Relaxed structures: Pnma GeS(001) on P42/nmc ZrO2(100)

1 cell of GeS(001) on 2 of ZrO2(100), with [010] along [010]; the film is strained by −0.2% and −1.1% in the plane and +0.5% along its normal. The learned potential PET-MAD placed the film on the substrate, for up to three pairs of terminations. DFT then relaxed up to 6 Å on each side of the interface, with the rest of the substrate held and the rest of the film rigid, and the same atoms of each slab alone.

The interface (20 Ge, 44 O, 20 S and 22 Zr atoms), relaxed in r2SCAN+rVV10:
106
Lattice="3.5958 0 0 0 10.4024 0 0 0 56" pbc="T T F"
O 1.797 0.977 6.711
O 1.797 6.178 6.711
O 1.797 3.429 6.766
O 1.797 8.63 6.766
Zr 0 2.107 7.05
Zr 0 7.309 7.05
Zr 1.799 4.759 8.316
Zr 1.799 9.96 8.316
O 0.001 0.749 8.569
O 3.594 3.389 8.603
O 0.001 5.95 8.569
O 3.594 8.59 8.603
O 1.795 4.185 10.379
O 1.795 9.386 10.379
O 1.799 1.598 10.534
Zr 0.003 2.546 10.537
O 1.799 6.799 10.534
Zr 0.003 7.747 10.537
Zr 1.798 0 12.221
O 0 1.041 12.221
O 0 3.642 12.221
Zr 1.798 5.201 12.221
O 0 6.242 12.221
O 0 8.843 12.221
O 1.798 1.56 14.019
Zr 0 2.601 14.019
O 1.798 4.16 14.019
O 1.798 6.761 14.019
Zr 0 7.802 14.019
O 1.798 9.361 14.019
Zr 1.798 0 15.817
O 0 1.041 15.817
O 0 3.642 15.817
Zr 1.798 5.201 15.817
O 0 6.242 15.817
O 0 8.843 15.817
O 1.798 1.56 17.615
Zr 0 2.601 17.615
O 1.798 4.16 17.615
O 1.798 6.761 17.615
Zr 0 7.802 17.615
O 1.798 9.361 17.615
Zr 1.798 0 19.413
O 0 1.041 19.413
O 0 3.642 19.413
Zr 1.798 5.201 19.413
O 0 6.242 19.413
O 0 8.843 19.413
O 1.798 6.792 21.13
O 1.797 1.56 21.212
Zr 3.595 2.583 21.153
O 1.798 4.162 21.22
Zr 0 7.759 21.152
O 1.798 9.382 21.225
O 3.595 0.964 23.013
O 3.595 3.569 22.996
O 3.595 6.122 22.992
O 0 8.771 23.03
Zr 1.797 10.298 23.109
Zr 1.798 4.962 23.206
Zr 0 7.503 24.603
Zr 3.594 2.398 24.666
O 1.797 1.25 24.792
O 1.797 3.75 24.812
O 1.798 6.502 24.77
O 1.797 9.052 24.896
Ge 1.797 9.623 26.672
S 3.595 8.153 27.22
S 3.591 2.446 27.385
Ge 1.792 1.297 28.442
Ge 1.778 5.561 28.942
S 1.778 3.474 30.244
S 3.575 6.434 30.333
Ge 3.575 8.878 30.684
Ge 3.575 3.759 31.856
S 1.777 8.648 32.291
S 3.573 1.377 32.353
Ge 1.777 6.269 32.935
Ge 1.776 1.073 33.969
S 3.573 6.578 34.527
S 1.767 3.437 34.597
Ge 3.575 8.941 35.145
Ge 3.566 3.736 36.184
S 1.779 8.632 36.735
S 3.575 1.373 36.803
Ge 1.777 6.269 37.368
Ge 1.776 1.073 38.401
S 1.767 3.437 39.03
S 3.573 6.578 38.96
Ge 3.575 8.941 39.578
Ge 3.566 3.736 40.616
S 3.575 1.373 41.236
S 1.779 8.632 41.168
Ge 1.777 6.269 41.8
Ge 1.776 1.073 42.833
S 3.573 6.578 43.392
S 1.775 3.42 43.509
Ge 3.573 8.922 44.102
Ge 3.573 3.774 45.092
S 1.776 8.608 45.691
S 3.573 1.408 45.819
Ge 1.776 6.249 46.306
Ge 1.774 1.097 47.395
S 1.782 3.525 47.92
S 3.572 6.591 47.895
Ge 3.579 4.529 49.186

The strained slab of Pnma GeS(001) alone (20 Ge and 20 S atoms), relaxed in r2SCAN+rVV10:
40
Lattice="3.5958 0 0 0 10.4024 0 0 0 35.84" pbc="T T F"
Ge 3.568 9.759 6.697
S 3.566 1.437 7.932
S 1.771 8.802 7.995
Ge 1.772 6.352 8.463
Ge 1.767 1.09 9.534
S 3.57 6.636 10.042
S 1.767 3.455 10.11
Ge 3.566 9.036 10.732
Ge 3.565 3.768 11.705
S 1.768 8.676 12.31
S 3.567 1.424 12.412
Ge 1.772 6.321 12.972
Ge 1.77 1.125 14.006
S 1.762 3.489 14.635
S 3.568 6.63 14.564
Ge 3.569 8.993 15.182
Ge 3.561 3.788 16.221
S 3.569 1.424 16.84
S 1.773 8.684 16.773
Ge 1.772 6.321 17.405
Ge 1.77 1.125 18.438
S 3.568 6.63 18.997
S 1.762 3.489 19.067
Ge 3.569 8.993 19.615
Ge 3.561 3.788 20.653
S 1.773 8.684 21.205
S 3.569 1.424 21.273
Ge 1.772 6.321 21.837
Ge 1.77 1.125 22.87
S 3.568 6.63 23.429
S 1.769 3.471 23.546
Ge 3.567 8.973 24.139
Ge 3.567 3.826 25.129
S 1.77 8.66 25.728
S 3.567 1.459 25.856
Ge 1.771 6.3 26.343
Ge 1.768 1.149 27.432
S 3.567 6.643 27.932
S 1.777 3.577 27.957
Ge 3.574 4.58 29.223
